Relaxed structures: amorphous In73Zn17Ga10 oxide

A learned potential made each cell by melting and quenching, and DFT then relaxed it at 0 K.

A cell of the glass, with its volume free (Ga4In30O58Zn7), relaxed in r2SCAN+rVV10:
99
Lattice="10.9343 0 0 0 10.9343 0 0 0 10.9343" pbc="T T T"
In 5.36 9.219 0.071
O 1.645 0.455 0.387
Ga 1.693 2.306 0.432
In 10.622 5.002 0.404
O 6.231 5.658 0.547
O 7.387 8.68 0.471
O 8.879 6.414 0.642
In 2.657 7.056 0.61
O 10.065 9.181 0.616
In 6.266 1.431 0.683
O 4.576 2.549 0.937
In 9.329 2.016 1.438
O 4.479 7.961 1.391
O 7.835 0.193 1.46
O 1.109 5.945 1.544
O 3.794 5.319 1.665
In 7.763 4.866 1.821
O 7.279 2.813 1.934
In 0.704 10.127 1.87
O 5.164 10.79 1.893
O 9.622 4.024 1.968
O 1.941 8.446 2.132
Ga 5.183 6.415 2.215
In 8.901 7.958 2.181
O 2.012 2.691 2.271
O 10.511 0.817 2.605
In 3.825 1.451 2.556
Zn 2.21 4.602 2.559
Zn 6.756 10.432 2.928
O 6.811 6.167 3.122
O 2.418 0.055 3.309
O 10.424 9.061 3.335
O 9.708 6.461 3.449
In 3.469 9.086 3.525
In 0.714 7.242 3.59
O 7.612 8.862 3.593
Zn 6.76 2.63 3.829
In 0.971 1.604 3.903
O 4.517 7.163 3.905
O 4.95 2.184 4.137
O 1.764 5.387 4.275
O 7.81 0.727 4.383
Zn 9.223 4.912 4.423
O 10.584 3.16 4.511
Zn 9.202 9.985 4.466
In 6.419 7.579 4.736
O 2.121 8.134 4.909
O 5.119 9.654 4.94
O 7.887 3.636 4.97
O 2.247 2.514 5.348
In 3.215 6.395 5.47
In 9.177 2.054 5.554
O 10.835 0.505 5.708
In 0.847 4.253 5.852
In 6.597 0.063 5.951
In 4.294 3.024 5.962
O 4.651 5.03 6.149
O 10.064 5.444 6.152
O 8.377 9.648 6.277
O 6.584 7.107 6.693
Zn 4.12 9.313 6.68
O 5.878 1.868 6.832
In 1.644 1.269 6.994
O 2.043 5.34 7.201
O 3.646 7.565 7.267
In 10.103 10.171 7.384
O 8.68 1.56 7.485
O 5.787 10.055 7.619
O 2.936 10.607 7.557
O 0.533 3.049 7.673
O 3.359 2.373 7.824
O 0.171 8.358 7.857
In 5.086 6.16 8.028
In 7.318 8.595 7.962
In 9.545 5.453 8.064
In 7.09 2.886 8.318
In 1.875 7.069 8.377
In 4.686 0.814 8.469
Zn 2.216 3.898 8.534
O 0.468 0.397 8.603
O 5.679 4.365 8.941
In 10.112 2.153 9.048
O 8.456 6.982 8.966
O 8.76 3.88 9.128
O 8.82 9.636 9.102
O 5.92 7.715 9.428
O 0.12 6.001 9.499
O 6.32 1.443 9.598
In 2.079 10.291 9.575
O 3.422 6.112 9.726
In 10.277 8.025 9.783
O 1.636 8.339 10.129
O 4.112 10.505 10.078
O 2.575 3.518 10.337
O 9.087 1.111 10.498
Ga 7.302 6.912 10.502
In 4.473 4.369 10.741
O 0.013 2.947 10.888
Ga 8.62 10.276 10.888

A cell of the glass, with its volume free (Ga4In30O58Zn7), relaxed in r2SCAN+rVV10:
99
Lattice="10.9627 0 0 0 10.9627 0 0 0 10.9627" pbc="T T T"
In 4.937 8.426 0.193
O 9.248 6.48 0.545
O 5.646 6.396 0.598
O 7.393 1.333 0.832
In 2.074 10.861 0.806
O 8.668 9.568 0.929
Zn 7.483 6.024 1.168
O 0.984 6.827 1.207
O 7.29 4.128 1.317
Zn 10.026 10.761 1.445
O 2.936 4.037 1.542
O 3.312 9.186 1.553
In 8.979 2.924 1.744
In 5.03 4.415 1.849
O 6.013 9.625 1.765
O 10.622 4.278 1.931
O 0.747 9.987 2.13
O 10.161 1.393 2.464
In 7.723 8.737 2.615
In 6.553 0.834 2.661
O 2.243 1.394 2.725
In 10.276 6.212 2.745
In 1.641 8.168 2.718
O 5.305 2.534 2.923
In 1.434 3.454 3.006
O 8.138 6.714 2.99
O 3.37 7.268 3.439
In 4.412 9.138 3.428
O 7.901 2.512 3.595
Zn 1.192 0.09 3.722
O 10.677 8 3.664
O 8.088 10.53 3.675
O 5.362 5.256 3.796
In 3.851 1.695 4.137
O 0.854 5.289 4.099
O 5.238 0.014 4.177
O 6.184 8.346 4.28
In 9.316 1.243 4.444
Zn 6.779 6.559 4.547
O 2.378 9.57 4.536
In 6.483 3.626 4.607
O 3.019 3.658 4.672
In 3.223 5.689 4.665
O 0.036 2.569 4.781
O 10.83 10.88 5.181
In 10.198 8.888 5.405
In 6.92 10.036 5.418
O 7.456 5.172 5.665
O 2.851 1.191 5.826
In 10.832 4.351 5.804
O 5.4 2.58 6.005
O 7.921 0.988 6.111
O 8.327 8.555 6.079
Ga 2.151 9.499 6.372
In 0.882 1.449 6.459
O 3.093 6.29 6.692
In 3.541 2.969 6.937
O 0.189 6.005 6.883
O 0.535 8.634 7.005
O 1.44 3.42 7.132
O 9.273 3.66 7.114
O 3.662 9.151 7.346
In 6.108 1.153 7.431
Ga 8.003 4.976 7.437
O 6.267 10.015 7.382
Zn 8.795 1.865 7.649
O 1.726 10.851 7.649
Ga 4.072 7.45 7.772
O 5.795 6.842 7.888
Ga 10.422 7.245 8.042
In 7.386 8.261 7.988
O 10.51 1.179 8.11
In 1.77 5.281 8.143
O 8.671 6.532 8.171
O 4.333 1.602 8.368
O 6.861 4.296 8.73
O 3.614 4.373 8.67
O 9.646 8.782 8.934
In 0.205 10.164 8.934
In 3.448 10.757 8.905
O 7.45 1.294 9.074
O 0.639 6.611 9.407
In 5.288 5.486 9.525
O 3.712 7.178 9.678
In 0.09 2.176 9.886
O 1.171 3.957 9.966
O 7.011 8.573 10.039
O 1.946 9.504 10.051
O 2.333 1.36 10.317
O 4.916 10.355 10.294
In 7.184 3.012 10.357
In 3.151 3.228 10.516
O 9.409 3.323 10.573
Zn 1.898 7.634 10.577
Zn 8.927 8.128 10.616
In 7.021 10.627 10.566
O 10.84 0.313 10.715
O 5.156 3.673 10.805
In 10.797 5.234 10.922

A cell of the glass, with its volume free (Ga4In30O58Zn7), relaxed in r2SCAN+rVV10:
99
Lattice="10.8464 0 0 0 10.8464 0 0 0 10.8464" pbc="T T T"
In 1.593 9.141 0.017
In 4.49 7.539 0.247
Zn 4.516 0.235 0.421
In 4.76 4.228 0.367
In 7.484 5.994 0.363
O 8.531 10.503 0.479
In 2.185 2.016 0.571
Ga 7.471 1.254 0.7
In 10.001 3.329 0.666
O 5.463 9.367 0.764
O 0.302 10.065 1.322
O 5.359 6.059 1.499
O 2.801 7.854 1.505
In 1.546 6.115 1.594
In 9.601 8.639 1.627
O 2.85 4.317 1.738
O 3.477 0.949 1.996
O 8.636 2.265 2.001
O 0.144 4.603 1.992
O 0.739 2.004 2.114
O 5.633 3.35 2.113
O 6.416 0.595 2.16
O 7.568 8.35 2.202
O 8.162 5.568 2.324
In 10.071 0.679 2.689
O 0.042 7.271 2.708
Ga 6.363 9.669 2.661
In 7.442 3.779 3.134
In 4.266 4.954 3.202
In 5.132 1.691 3.386
Zn 3.324 7.997 3.44
O 9.824 9.613 3.542
Zn 2.654 10.757 3.456
In 1.788 3.042 3.627
In 6.907 6.914 3.558
O 5.22 8.408 3.636
In 10.281 5.414 3.745
O 2.779 6.209 3.993
O 1.966 9.146 4.225
O 5.981 5.228 4.299
Ga 0.289 8.371 4.341
O 3.849 3.146 4.41
O 7.09 10.195 4.496
O 4.352 0.143 4.612
O 9.832 1.39 4.708
O 6.721 2.545 4.737
O 1.85 1.23 4.757
O 8.729 4.48 4.769
O 0.885 4.254 4.966
Zn 8.623 9.285 5.126
O 10.819 6.75 5.323
O 7.91 7.463 5.289
In 5.568 9.424 5.579
In 8.637 2.608 5.821
In 0.352 0.359 5.901
In 5.602 3.935 5.947
In 1.959 5.807 5.985
O 10.384 9.331 6.007
In 3.466 1.203 6.249
In 8.852 6.002 6.469
O 4.055 5.118 6.822
O 4.945 7.87 6.811
O 2.084 10.484 7.089
O 4.863 2.467 7.311
O 9.493 4.024 7.327
O 6.96 5.072 7.29
O 1.882 7.5 7.331
O 4.796 10.55 7.29
O 7.662 2.073 7.552
Zn 0.1 8.392 7.62
In 3.377 8.942 7.668
O 10.597 1.186 7.806
O 2.163 2.133 7.768
O 1.605 4.891 8.013
O 9.602 7.099 8.021
In 5.447 6.296 8.106
In 0.352 3.266 8.158
In 6.148 0.914 8.295
In 3.432 3.754 8.378
O 7.634 10.183 8.59
Ga 1.495 0.505 8.668
In 7.947 3.724 8.846
Zn 2.159 6.503 9.086
O 0.286 9.819 9.167
In 9.369 0.27 9.311
O 3.935 5.674 9.633
O 3.198 8.407 9.65
Zn 10.054 6.535 9.75
O 6.237 7.301 9.806
O 6.497 4.47 10.118
O 2.531 0.225 10.242
O 8.637 2.101 10.194
O 0.594 2.626 10.157
O 3.671 2.828 10.219
O 9.189 4.857 10.269
In 7.218 9.088 10.314
O 5.989 1.113 10.356
O 0.923 6.951 10.56
O 8.79 7.664 10.806

A cell of the glass, with its volume free (Ga4In30O58Zn7), relaxed in r2SCAN+rVV10:
99
Lattice="10.8475 0 0 0 10.8475 0 0 0 10.8475" pbc="T T T"
O 3.831 3.4 0.071
O 5.86 0.861 0.282
Ga 9.918 0.993 0.454
O 1.063 4.079 0.46
O 2.645 6.803 0.554
O 8.017 8.654 0.633
O 5.123 5.986 0.882
In 7.426 2.978 1.217
O 7.973 6.049 1.161
Zn 9.965 8.66 1.16
O 0.664 1.468 1.323
O 4.901 8.798 1.377
O 8.39 1.016 1.477
O 9.373 3.736 1.602
O 1.943 9.4 1.59
O 10.846 6.916 1.748
In 6.484 7.443 1.73
In 4.1 4.498 1.989
In 4.889 10.781 1.954
In 1.947 7.474 2.4
In 0.516 3.231 2.458
O 5.786 3.234 2.463
O 3.241 0.826 2.679
In 9.326 5.673 2.703
In 1.249 0.06 2.838
O 10.189 9.81 2.886
O 2.561 3.518 3.1
O 6.628 10.373 3.136
O 3.22 6.08 3.332
In 8.635 0.284 3.512
O 6.209 6.678 3.589
O 0.146 4.801 3.764
O 10.481 1.896 4.043
O 8.163 4.266 4.06
Zn 3.156 2.005 4.276
O 1.46 8.38 4.28
O 4.235 9.242 4.32
In 6.428 3.007 4.43
O 9.02 6.991 4.381
In 4.513 7.182 4.61
In 2.045 4.904 4.826
O 1.846 0.318 4.902
In 10.295 8.47 4.908
O 7.615 1.383 4.993
In 5.759 10.579 5.013
O 4.893 1.621 5.064
In 7.339 5.937 5.23
Ga 2.635 9.506 5.177
In 9.778 3.697 5.327
O 9.426 10.245 5.552
O 5.702 4.458 5.697
In 0.082 0.803 5.858
O 2.725 3.205 5.911
O 3.104 6.363 6.05
O 5.869 7.092 6.272
O 0.495 4.698 6.383
Zn 4.537 2.719 6.728
O 8.59 4.999 6.69
O 6.615 10.007 6.732
O 9.654 2.147 6.869
O 3.034 9.332 6.921
Zn 4.72 5.598 7.047
O 0.244 7.994 6.967
In 7.887 0.797 7.086
In 10.229 6.101 7.557
Zn 2.054 4.102 7.67
In 2.323 7.515 7.723
O 6.717 2.369 7.844
In 6.525 8.212 7.835
O 0.548 0.077 7.855
O 4.29 1.193 7.992
O 8.588 7.757 8.093
O 4.217 4.083 8.217
In 2.656 0.079 8.274
In 7.656 4.126 8.398
Zn 10.667 1.874 8.523
O 1.33 5.852 8.597
In 10.099 9.245 8.553
O 4.097 6.865 8.741
O 1.509 2.684 8.838
O 6.706 6.002 8.926
O 8.485 10.609 8.853
O 9.397 5.072 9.314
O 2.352 9.072 9.488
In 5.197 2.123 9.57
O 5.796 8.994 9.57
In 4.959 5.172 9.868
O 9.479 2.173 9.977
In 8.35 6.838 10.092
O 10.367 7.684 10.058
O 6.6 3.593 10.269
O 2.606 0.779 10.378
In 4.056 8.093 10.461
In 7.189 10.268 10.465
Ga 2.156 2.637 10.57
Zn 10.053 3.882 10.628
In 0.891 6.185 10.613
O 10.59 10.217 10.678
Ga 1.605 10.137 10.819

A cell of the glass, with its volume free (Ga4In30O58Zn7), relaxed in r2SCAN+rVV10:
99
Lattice="10.9195 0 0 0 10.9195 0 0 0 10.9195" pbc="T T T"
O 9.512 7.317 0.054
Ga 9.51 2.621 0.221
O 10.441 4.179 0.226
In 4.48 10.298 0.267
In 3.989 2.837 0.468
O 7.65 5.198 0.491
O 0.858 9.173 0.611
O 3.086 0.849 0.713
In 2.326 7.598 0.684
Zn 7.45 0.614 0.948
Zn 9.501 5.679 1.091
Zn 5.978 6.514 1.062
O 5.047 4.705 1.232
In 1.152 0.273 1.334
In 9.686 9.006 1.443
In 1.133 3.869 1.509
O 5.635 1.8 1.576
In 6.808 3.592 1.579
O 8.533 2.33 1.778
O 3.98 7.273 1.925
O 1.642 5.824 2.144
O 3.034 3.222 2.364
O 4.674 10.043 2.399
O 7.856 10.199 2.4
In 3.689 5.292 2.731
O 10.672 10.492 2.746
O 6.641 7.06 2.844
In 4.145 1.197 3.009
O 0.244 2.675 3.021
O 9.755 5.118 2.959
O 9.582 7.774 3.05
In 6.421 9.052 3.302
O 2.154 0.548 3.4
Zn 3.617 8.591 3.37
O 7.196 4.047 3.596
In 9.202 3.163 3.689
In 0.289 6.629 3.675
In 8.145 6.169 3.939
O 1.845 8.159 4.009
In 9.106 10.578 4.145
Zn 1.098 9.952 4.245
Ga 1.236 1.933 4.363
O 8.391 1.491 4.692
O 4.411 5.213 4.665
O 5.071 1.61 4.824
O 4.964 8.69 4.809
In 5.92 3.533 5.215
O 7.692 9.274 5.188
O 2.544 2.782 5.26
O 1.316 5.837 5.334
O 9.557 6.657 5.446
O 10.481 9.718 5.538
O 0.168 1.271 5.735
O 6.935 5.602 5.678
O 9.394 3.955 5.825
In 5.351 6.934 5.879
In 2.854 4.678 6.11
O 2.265 9.992 6.08
In 2.002 7.909 6.215
In 3.699 1.517 6.54
In 6.356 10.086 6.538
In 9.106 1.968 6.587
In 9.357 8.373 6.586
In 10.734 5.385 6.816
O 4.458 3.577 6.934
Ga 0.931 0.014 6.975
O 3.556 6.719 6.993
O 7.141 3.014 7.105
Ga 7.889 4.765 7.093
O 0.354 7.458 7.439
O 5.169 0.464 7.523
O 5.908 8.297 7.465
O 8.038 0.257 7.662
O 1.469 4.373 7.803
O 2.151 1.181 7.906
O 10.188 2.139 8.333
O 9.224 5.299 8.259
O 6.598 5.657 8.285
O 0.101 10.085 8.425
O 8.72 8.277 8.563
In 5.113 4.383 8.721
In 6.576 1.442 8.768
In 1.139 2.572 9.032
In 4.747 7.584 9.003
In 9.587 0.381 9.291
Zn 2.132 5.342 9.353
In 10.849 8.193 9.438
In 8.048 6.409 9.634
O 5.216 2.665 9.745
O 3.984 5.789 9.683
Zn 7.439 9.218 9.825
O 1.228 6.755 10.137
O 8.128 1.842 10.185
O 3.547 8.76 10.233
O 6.258 10.736 10.288
O 6.394 7.654 10.426
O 2.215 3.609 10.51
O 0.09 1.453 10.846
O 8.882 10.131 10.823

A cell of the glass, with its volume free (Ga4In30O58Zn7), relaxed in r2SCAN+rVV10:
99
Lattice="10.8357 0 0 0 10.8357 0 0 0 10.8357" pbc="T T T"
In 2.548 3.945 0.097
O 7.093 1.783 0.185
In 5.75 6.095 0.181
In 2.997 7.727 0.268
In 10.501 0.85 0.526
In 10.821 8.476 0.478
O 4.664 4.32 0.671
O 4.707 1.081 0.762
Ga 10.04 4.064 0.787
In 7.722 9.418 0.789
O 1.779 1.957 0.961
Ga 8.672 6.491 1.239
O 3.116 9.707 1.225
In 5.753 2.761 1.444
O 4.341 6.799 1.681
O 10.071 2.487 1.821
O 1.462 7.555 1.781
O 0.326 10.187 1.827
O 9.166 8.209 1.915
O 6.075 9.222 1.989
O 1.927 4.54 2.112
O 9.905 5.37 2.122
O 7.108 6.006 2.223
Zn 4.644 10.502 2.154
O 8.329 0.055 2.422
In 1.93 2.42 2.927
In 3.821 5.121 2.888
O 4.049 2.994 3.017
In 1.948 9.383 3.032
In 5.715 7.51 3.144
O 6.87 2.878 3.157
In 0.723 6.112 3.166
Zn 9.824 9.621 3.268
In 8.835 1.917 3.42
Zn 7.018 10.168 3.64
O 2.409 0.431 3.941
O 5.394 0.364 3.895
In 7.415 4.828 3.937
O 3.911 8.668 4.113
O 5.38 5.636 4.222
O 0.411 8.432 4.244
O 2.58 5.979 4.426
O 7.209 8.414 4.395
O 9.787 0.371 4.579
In 5.152 2.348 4.583
O 8.994 3.6 4.63
O 1.512 3.081 4.813
O 10.779 5.755 5.088
In 4.156 10.389 5.456
Zn 1.913 1.384 5.627
In 3.272 7.478 5.751
O 7.54 5.692 5.923
O 6.542 2.714 5.985
In 2.015 4.677 6.059
In 0.04 7.556 6.14
O 3.846 1.569 6.164
In 6.826 7.657 6.205
Ga 10.026 0.247 6.351
In 9.591 4.572 6.378
O 2.694 9.379 6.605
O 5.874 10.064 6.704
Zn 6.659 1.031 6.992
O 4.905 7.353 7.032
O 0.761 0.945 7.079
O 4.019 4.433 7.135
In 6.257 4.415 7.135
O 1.821 6.653 7.084
O 10.369 9.358 7.204
O 8.521 0.585 7.362
O 0.582 4.036 7.466
O 9.915 6.406 7.682
Zn 4.062 2.504 7.896
O 8.28 4.152 7.971
O 7.542 8.052 8.081
In 1.474 9.809 8.192
Zn 4.142 6.017 8.49
In 5.335 9.026 8.524
O 5.962 2.091 8.58
In 8.622 9.755 8.588
In 0.706 2.391 8.76
O 6.136 5.422 8.983
In 0.734 6.032 9.044
In 8.287 6.204 9.09
O 4.193 10.709 9.173
O 2.786 2.519 9.326
In 7.961 2.899 9.554
O 1.067 0.306 9.711
O 9.768 1.935 9.731
O 1.417 8.28 9.681
O 4.638 7.6 9.833
O 6.795 10.108 9.761
O 2.691 5.781 9.865
Ga 5.751 0.818 9.986
O 0.497 4.156 10.284
O 10.005 6.727 10.427
O 9.456 9.902 10.462
In 2.873 0.552 10.685
O 8.385 4.578 10.827
O 7.447 7.31 10.8
